Relaxed structures from a DFT study of the reaction TiCl3* → TiCl2* + Cl* (further dissociation; following TiCl4 → TiCl3* + Cl*; the grafted Ti is bonded to three Ru of the surface) on bare Ru(0001)

They can include metastable forms and reference structures, such as a clean host or a free molecule. Learned potentials proposed many of the starting structures, and made any amorphous part.

A slab (Cl4Ru64Ti), relaxed in r2SCAN+rVV10 with the first 32 atoms held:
69
Lattice="10.788 0 0 -5.394 9.3427 0 0 0 22.5" pbc="T T F"
Ru 0 1.557 6
Ru 2.697 1.557 6
Ru 5.394 1.557 6
Ru 8.091 1.557 6
Ru -1.348 3.893 6
Ru 1.349 3.893 6
Ru 4.046 3.893 6
Ru 6.743 3.893 6
Ru -2.697 6.229 6
Ru 0 6.229 6
Ru 2.697 6.229 6
Ru 5.394 6.229 6
Ru -4.045 8.564 6
Ru -1.348 8.564 6
Ru 1.349 8.564 6
Ru 4.046 8.564 6
Ru 1.349 0.779 8.126
Ru 4.045 0.779 8.126
Ru 6.743 0.779 8.126
Ru 9.44 0.779 8.126
Ru 0 3.114 8.126
Ru 2.697 3.114 8.126
Ru 5.394 3.114 8.126
Ru 8.091 3.114 8.126
Ru -1.348 5.45 8.126
Ru 1.349 5.45 8.126
Ru 4.046 5.45 8.126
Ru 6.743 5.45 8.126
Ru -2.697 7.786 8.126
Ru 0 7.786 8.126
Ru 2.697 7.786 8.126
Ru 5.394 7.786 8.126
Ru -0.002 1.555 10.247
Ru -0.011 6.232 10.229
Ru 2.693 6.225 10.228
Ru 5.398 6.23 10.22
Ru 4.045 8.561 10.25
Ru 2.698 1.556 10.253
Ru 5.387 1.562 10.255
Ru 8.086 1.557 10.251
Ru -1.358 3.889 10.272
Ru 1.356 3.9 10.264
Ru 4.044 3.895 10.267
Ru 6.732 3.894 10.257
Ru -2.695 6.227 10.26
Ru -4.053 8.57 10.262
Ru -1.347 8.575 10.263
Ru 1.344 8.575 10.267
Ru 1.34 0.748 12.292
Ru 4.037 0.751 12.297
Ru 6.75 0.765 12.292
Ru 9.43 0.776 12.3
Ru -0.027 3.087 12.284
Ru 8.101 3.109 12.291
Ru -1.36 5.445 12.321
Ru 1.329 5.475 12.313
Ru 4.045 5.497 12.327
Ru 6.741 5.476 12.295
Ru -2.735 7.813 12.291
Ru -0.006 7.805 12.329
Ru 2.729 7.803 12.295
Ru 5.386 7.773 12.305
Ru 2.641 3.083 12.359
Ru 5.437 3.095 12.373
Cl -0.025 6.241 14.236
Ti 3.948 4.562 14.486
Cl 2.233 3.013 14.769
Cl 5.832 3.256 14.804
Cl 3.755 6.181 15.982

A slab (Cl4Ru64Ti), relaxed in r2SCAN+rVV10 with the first 32 atoms held:
69
Lattice="10.788 0 0 -5.394 9.3427 0 0 0 22.5" pbc="T T F"
Ru 0 1.557 6
Ru 2.697 1.557 6
Ru 5.394 1.557 6
Ru 8.091 1.557 6
Ru -1.348 3.893 6
Ru 1.349 3.893 6
Ru 4.046 3.893 6
Ru 6.743 3.893 6
Ru -2.697 6.229 6
Ru 0 6.229 6
Ru 2.697 6.229 6
Ru 5.394 6.229 6
Ru -4.045 8.564 6
Ru -1.348 8.564 6
Ru 1.349 8.564 6
Ru 4.046 8.564 6
Ru 1.349 0.779 8.126
Ru 4.045 0.779 8.126
Ru 6.743 0.779 8.126
Ru 9.44 0.779 8.126
Ru 0 3.114 8.126
Ru 2.697 3.114 8.126
Ru 5.394 3.114 8.126
Ru 8.091 3.114 8.126
Ru -1.348 5.45 8.126
Ru 1.349 5.45 8.126
Ru 4.046 5.45 8.126
Ru 6.743 5.45 8.126
Ru -2.697 7.786 8.126
Ru 0 7.786 8.126
Ru 2.697 7.786 8.126
Ru 5.394 7.786 8.126
Ru 0 1.547 10.208
Ru 5.387 1.569 10.25
Ru -1.355 3.897 10.237
Ru 2.707 6.236 10.203
Ru -1.352 8.566 10.233
Ru 2.692 1.565 10.265
Ru 8.09 1.56 10.254
Ru 1.34 3.899 10.255
Ru 4.037 3.898 10.28
Ru 6.734 3.893 10.26
Ru -2.711 6.23 10.267
Ru -0.004 6.212 10.283
Ru 5.397 6.221 10.26
Ru -4.051 8.551 10.262
Ru 1.352 8.561 10.257
Ru 4.037 8.566 10.253
Ru 1.298 0.772 12.28
Ru 4.045 0.768 12.297
Ru 6.762 0.809 12.283
Ru 9.436 0.781 12.295
Ru -0.067 3.046 12.322
Ru 5.415 3.121 12.298
Ru 8.069 3.09 12.302
Ru 6.714 5.437 12.294
Ru 4.062 5.466 12.325
Ru -2.71 7.791 12.319
Ru -0.027 7.81 12.301
Ru 2.7 7.799 12.307
Ru 5.404 7.802 12.287
Ru 2.71 3.078 12.366
Ru -1.379 5.423 12.365
Ru 1.358 5.5 12.379
Ti 0.611 4.047 14.236
Cl -1.357 8.614 14.24
Cl 2.676 6.296 14.278
Cl 2.549 2.885 14.861
Cl -1.296 5.211 14.907

A slab (Cl4Ru64Ti), relaxed in r2SCAN+rVV10 with the first 32 atoms held:
69
Lattice="10.788 0 0 -5.394 9.3427 0 0 0 22.5" pbc="T T F"
Ru 0 1.557 6
Ru 2.697 1.557 6
Ru 5.394 1.557 6
Ru 8.091 1.557 6
Ru -1.348 3.893 6
Ru 1.348 3.893 6
Ru 4.045 3.893 6
Ru 6.743 3.893 6
Ru -2.697 6.228 6
Ru 0 6.228 6
Ru 2.697 6.228 6
Ru 5.394 6.228 6
Ru -4.045 8.564 6
Ru -1.348 8.564 6
Ru 1.348 8.564 6
Ru 4.045 8.564 6
Ru 1.348 0.779 8.126
Ru 4.045 0.779 8.126
Ru 6.743 0.779 8.126
Ru 9.44 0.779 8.126
Ru 0 3.114 8.126
Ru 2.697 3.114 8.126
Ru 5.394 3.114 8.126
Ru 8.091 3.114 8.126
Ru -1.348 5.45 8.126
Ru 1.348 5.45 8.126
Ru 4.045 5.45 8.126
Ru 6.743 5.45 8.126
Ru -2.697 7.786 8.126
Ru 0 7.786 8.126
Ru 2.697 7.786 8.126
Ru 5.394 7.786 8.126
Ru 5.385 1.561 10.201
Ru 8.097 1.551 10.242
Ru -1.354 3.895 10.249
Ru 2.694 6.221 10.231
Ru 0.008 1.548 10.259
Ru 2.684 1.557 10.262
Ru 1.351 3.889 10.252
Ru 4.042 3.89 10.251
Ru 6.741 3.893 10.252
Ru -2.7 6.234 10.254
Ru 0.004 6.244 10.271
Ru 5.394 6.223 10.253
Ru -4.039 8.568 10.266
Ru -1.343 8.56 10.268
Ru 1.346 8.563 10.256
Ru 4.037 8.58 10.269
Ru 1.38 0.774 12.296
Ru 4.026 0.803 12.292
Ru 6.709 0.863 12.32
Ru 0.014 3.124 12.293
Ru 2.725 3.088 12.29
Ru 5.395 3.108 12.293
Ru 8.041 3.126 12.293
Ru -1.357 5.439 12.313
Ru 1.333 5.42 12.304
Ru 4.051 5.436 12.3
Ru 6.761 5.435 12.29
Ru -2.708 7.794 12.295
Ru 5.417 7.768 12.314
Ru 9.445 0.813 12.368
Ru -0.034 7.804 12.381
Ru 2.75 7.753 12.37
Cl 0.02 4.618 14.234
Ti 1.89 9.149 14.232
Cl 4.038 6.936 14.279
Cl 9.231 0.971 14.866
Cl -0.027 8.013 14.899

A slab (Cl4Ru64Ti), relaxed in r2SCAN+rVV10 with the first 32 atoms held:
69
Lattice="10.788 0 0 -5.394 9.3427 0 0 0 22.5" pbc="T T F"
Ru 0 1.557 6
Ru 2.697 1.557 6
Ru 5.394 1.557 6
Ru 8.091 1.557 6
Ru -1.348 3.893 6
Ru 1.349 3.893 6
Ru 4.046 3.893 6
Ru 6.743 3.893 6
Ru -2.697 6.229 6
Ru 0 6.229 6
Ru 2.697 6.229 6
Ru 5.394 6.229 6
Ru -4.045 8.564 6
Ru -1.348 8.564 6
Ru 1.349 8.564 6
Ru 4.046 8.564 6
Ru 1.349 0.779 8.126
Ru 4.045 0.779 8.126
Ru 6.743 0.779 8.126
Ru 9.44 0.779 8.126
Ru 0 3.114 8.126
Ru 2.697 3.114 8.126
Ru 5.394 3.114 8.126
Ru 8.091 3.114 8.126
Ru -1.348 5.45 8.126
Ru 1.349 5.45 8.126
Ru 4.046 5.45 8.126
Ru 6.743 5.45 8.126
Ru -2.697 7.786 8.126
Ru 0 7.786 8.126
Ru 2.697 7.786 8.126
Ru 5.394 7.786 8.126
Ru 0.001 1.557 10.227
Ru 5.395 1.558 10.246
Ru -1.354 3.896 10.232
Ru -2.708 6.234 10.247
Ru 2.691 1.56 10.253
Ru 8.091 1.562 10.256
Ru 1.343 3.895 10.267
Ru 4.04 3.899 10.25
Ru 6.738 3.891 10.261
Ru 0.003 6.219 10.267
Ru 2.693 6.23 10.25
Ru 5.39 6.229 10.263
Ru -4.058 8.563 10.256
Ru -1.349 8.572 10.259
Ru 1.352 8.568 10.255
Ru 4.038 8.563 10.263
Ru 1.322 0.768 12.296
Ru 4.058 0.79 12.285
Ru 6.753 0.798 12.299
Ru 9.44 0.79 12.306
Ru -0.043 3.091 12.331
Ru 2.74 3.072 12.349
Ru 5.421 3.127 12.29
Ru 8.089 3.101 12.305
Ru 6.707 5.427 12.297
Ru -1.378 5.46 12.321
Ru 4.08 5.473 12.297
Ru -2.702 7.79 12.302
Ru -0.02 7.799 12.305
Ru 2.724 7.809 12.296
Ru 5.368 7.783 12.298
Ru 1.377 5.489 12.371
Cl -1.427 7.046 14.232
Ti 0.8 3.551 14.479
Cl 2.773 2.333 14.719
Cl 1.614 5.704 14.79
Cl -0.702 3.013 16.009

A slab (Cl4Ru64Ti), relaxed in r2SCAN+rVV10 with the first 32 atoms held:
69
Lattice="10.788 0 0 -5.394 9.3427 0 0 0 22.5" pbc="T T F"
Ru 0 1.557 6
Ru 2.697 1.557 6
Ru 5.394 1.557 6
Ru 8.091 1.557 6
Ru -1.348 3.893 6
Ru 1.349 3.893 6
Ru 4.046 3.893 6
Ru 6.743 3.893 6
Ru -2.697 6.229 6
Ru 0 6.229 6
Ru 2.697 6.229 6
Ru 5.394 6.229 6
Ru -4.045 8.564 6
Ru -1.348 8.564 6
Ru 1.349 8.564 6
Ru 4.046 8.564 6
Ru 1.349 0.779 8.126
Ru 4.045 0.779 8.126
Ru 6.743 0.779 8.126
Ru 9.44 0.779 8.126
Ru 0 3.114 8.126
Ru 2.697 3.114 8.126
Ru 5.394 3.114 8.126
Ru 8.091 3.114 8.126
Ru -1.348 5.45 8.126
Ru 1.349 5.45 8.126
Ru 4.046 5.45 8.126
Ru 6.743 5.45 8.126
Ru -2.697 7.786 8.126
Ru 0 7.786 8.126
Ru 2.697 7.786 8.126
Ru 5.394 7.786 8.126
Ru -1.36 3.896 10.216
Ru 4.056 3.905 10.211
Ru 6.743 3.891 10.247
Ru -1.349 8.57 10.249
Ru 2.688 1.55 10.253
Ru 0.012 1.565 10.263
Ru 5.384 1.562 10.257
Ru 8.086 1.571 10.256
Ru 1.341 3.896 10.253
Ru -2.704 6.234 10.251
Ru 0.008 6.22 10.27
Ru 2.692 6.218 10.27
Ru 5.393 6.24 10.261
Ru -4.059 8.559 10.259
Ru 1.348 8.563 10.251
Ru 4.048 8.558 10.253
Ru 4.058 0.818 12.296
Ru 6.742 0.789 12.311
Ru 9.417 0.791 12.307
Ru -0.073 3.106 12.327
Ru 2.781 3.088 12.314
Ru 5.384 3.127 12.297
Ru 8.092 3.14 12.296
Ru 4.076 5.442 12.29
Ru 6.71 5.429 12.293
Ru -1.372 5.451 12.313
Ru 5.396 7.748 12.295
Ru -2.701 7.775 12.298
Ru -0.035 7.785 12.3
Ru 2.712 7.797 12.305
Ru 1.349 0.774 12.364
Ru 1.369 5.452 12.38
Ti 1.382 3.127 14.22
Cl -1.387 7.048 14.233
Cl 2.693 9.329 14.242
Cl 1.37 0.882 14.885
Cl 1.52 5.353 14.885

A slab (Cl4Ru64Ti), relaxed in r2SCAN+rVV10 with the first 32 atoms held:
69
Lattice="10.788 0 0 -5.394 9.3427 0 0 0 22.5" pbc="T T F"
Ru 0 1.557 6
Ru 2.697 1.557 6
Ru 5.394 1.557 6
Ru 8.091 1.557 6
Ru -1.348 3.893 6
Ru 1.349 3.893 6
Ru 4.046 3.893 6
Ru 6.743 3.893 6
Ru -2.697 6.229 6
Ru 0 6.229 6
Ru 2.697 6.229 6
Ru 5.394 6.229 6
Ru -4.045 8.564 6
Ru -1.348 8.564 6
Ru 1.349 8.564 6
Ru 4.046 8.564 6
Ru 1.349 0.779 8.126
Ru 4.045 0.779 8.126
Ru 6.743 0.779 8.126
Ru 9.44 0.779 8.126
Ru 0 3.114 8.126
Ru 2.697 3.114 8.126
Ru 5.394 3.114 8.126
Ru 8.091 3.114 8.126
Ru -1.348 5.45 8.126
Ru 1.349 5.45 8.126
Ru 4.046 5.45 8.126
Ru 6.743 5.45 8.126
Ru -2.697 7.786 8.126
Ru 0 7.786 8.126
Ru 2.697 7.786 8.126
Ru 5.394 7.786 8.126
Ru 2.682 1.551 10.248
Ru 5.394 1.562 10.23
Ru -1.361 3.899 10.22
Ru 4.053 3.908 10.209
Ru 6.738 3.897 10.25
Ru -1.354 8.57 10.248
Ru 0.005 1.558 10.255
Ru 8.094 1.557 10.261
Ru 1.348 3.894 10.252
Ru -2.707 6.232 10.255
Ru 0.006 6.216 10.271
Ru 2.692 6.228 10.268
Ru 5.396 6.24 10.26
Ru -4.059 8.559 10.259
Ru 1.358 8.562 10.264
Ru 4.042 8.559 10.257
Ru 4.07 0.814 12.296
Ru 6.75 0.787 12.318
Ru 9.426 0.783 12.299
Ru -0.083 3.087 12.327
Ru 2.74 3.11 12.295
Ru 5.388 3.116 12.326
Ru 8.122 3.121 12.29
Ru 6.713 5.44 12.292
Ru -1.376 5.454 12.313
Ru 4.065 5.462 12.29
Ru -2.702 7.767 12.296
Ru -0.019 7.768 12.291
Ru 2.73 7.79 12.3
Ru 5.365 7.771 12.3
Ru 1.331 0.773 12.368
Ru 1.376 5.466 12.382
Ti 1.371 3.143 14.222
Cl -1.399 7.039 14.236
Cl 5.42 1.528 14.253
Cl 1.416 0.903 14.889
Cl 1.508 5.363 14.893

A slab (Cl4Ru64Ti), relaxed in r2SCAN+rVV10 with the first 32 atoms held:
69
Lattice="10.788 0 0 -5.394 9.3427 0 0 0 22.5" pbc="T T F"
Ru 0 1.557 6
Ru 2.697 1.557 6
Ru 5.394 1.557 6
Ru 8.091 1.557 6
Ru -1.348 3.893 6
Ru 1.349 3.893 6
Ru 4.046 3.893 6
Ru 6.743 3.893 6
Ru -2.697 6.229 6
Ru 0 6.229 6
Ru 2.697 6.229 6
Ru 5.394 6.229 6
Ru -4.045 8.564 6
Ru -1.348 8.564 6
Ru 1.349 8.564 6
Ru 4.046 8.564 6
Ru 1.349 0.779 8.126
Ru 4.045 0.779 8.126
Ru 6.743 0.779 8.126
Ru 9.44 0.779 8.126
Ru 0 3.114 8.126
Ru 2.697 3.114 8.126
Ru 5.394 3.114 8.126
Ru 8.091 3.114 8.126
Ru -1.348 5.45 8.126
Ru 1.349 5.45 8.126
Ru 4.046 5.45 8.126
Ru 6.743 5.45 8.126
Ru -2.697 7.786 8.126
Ru 0 7.786 8.126
Ru 2.697 7.786 8.126
Ru 5.394 7.786 8.126
Ru 8.088 1.563 10.239
Ru -1.361 3.901 10.224
Ru 4.054 3.903 10.207
Ru 6.745 3.899 10.25
Ru -1.352 8.566 10.247
Ru 0.009 1.555 10.258
Ru 2.686 1.551 10.251
Ru 5.386 1.555 10.253
Ru 1.343 3.895 10.253
Ru -2.707 6.235 10.25
Ru 0.007 6.222 10.272
Ru 2.69 6.224 10.268
Ru 5.394 6.238 10.264
Ru -4.057 8.557 10.258
Ru 1.344 8.564 10.261
Ru 4.046 8.561 10.262
Ru 4.06 0.815 12.291
Ru 6.734 0.791 12.317
Ru 9.42 0.789 12.318
Ru -0.038 3.114 12.309
Ru 2.781 3.087 12.316
Ru 5.358 3.134 12.285
Ru 8.092 3.104 12.324
Ru 6.704 5.441 12.292
Ru -1.369 5.462 12.307
Ru 4.069 5.455 12.292
Ru -2.699 7.775 12.301
Ru -0.026 7.786 12.309
Ru 2.718 7.763 12.287
Ru 5.37 7.759 12.294
Ru 1.342 0.772 12.364
Ru 1.374 5.466 12.384
Ti 1.377 3.141 14.223
Cl -1.402 7.039 14.233
Cl 8.055 1.532 14.252
Cl 1.337 0.898 14.887
Cl 1.511 5.36 14.899

A slab (Cl4Ru64Ti), relaxed in r2SCAN+rVV10 with the first 32 atoms held:
69
Lattice="10.788 0 0 -5.394 9.3427 0 0 0 22.5" pbc="T T F"
Ru 0 1.557 6
Ru 2.697 1.557 6
Ru 5.394 1.557 6
Ru 8.091 1.557 6
Ru -1.348 3.893 6
Ru 1.348 3.893 6
Ru 4.045 3.893 6
Ru 6.743 3.893 6
Ru -2.697 6.228 6
Ru 0 6.228 6
Ru 2.697 6.228 6
Ru 5.394 6.228 6
Ru -4.045 8.564 6
Ru -1.348 8.564 6
Ru 1.348 8.564 6
Ru 4.045 8.564 6
Ru 1.348 0.779 8.126
Ru 4.045 0.779 8.126
Ru 6.743 0.779 8.126
Ru 9.44 0.779 8.126
Ru 0 3.114 8.126
Ru 2.697 3.114 8.126
Ru 5.394 3.114 8.126
Ru 8.091 3.114 8.126
Ru -1.348 5.45 8.126
Ru 1.348 5.45 8.126
Ru 4.045 5.45 8.126
Ru 6.743 5.45 8.126
Ru -2.697 7.786 8.126
Ru 0 7.786 8.126
Ru 2.697 7.786 8.126
Ru 5.394 7.786 8.126
Ru 2.686 1.555 10.246
Ru -1.362 3.898 10.217
Ru 1.346 3.898 10.25
Ru 4.046 3.898 10.202
Ru 6.743 3.891 10.246
Ru 0.009 1.561 10.253
Ru 5.39 1.553 10.257
Ru 8.084 1.566 10.262
Ru -2.698 6.236 10.255
Ru 0.006 6.218 10.273
Ru 2.682 6.232 10.273
Ru 5.394 6.246 10.256
Ru -4.058 8.559 10.258
Ru -1.353 8.573 10.254
Ru 1.355 8.567 10.263
Ru 4.038 8.559 10.257
Ru 4.062 0.812 12.295
Ru 6.751 0.781 12.297
Ru 9.413 0.784 12.3
Ru -0.081 3.092 12.326
Ru 2.747 3.079 12.303
Ru 5.384 3.118 12.317
Ru 8.118 3.087 12.298
Ru 6.72 5.435 12.294
Ru -1.36 5.453 12.311
Ru 4.065 5.456 12.295
Ru -2.688 7.785 12.294
Ru -0.018 7.799 12.313
Ru 2.712 7.815 12.3
Ru 5.358 7.811 12.292
Ru 1.336 0.766 12.371
Ru 1.366 5.462 12.385
Ti 1.366 3.101 14.224
Cl 5.446 4.695 14.245
Cl -1.401 7.031 14.233
Cl 1.387 0.865 14.899
Cl 1.525 5.323 14.89
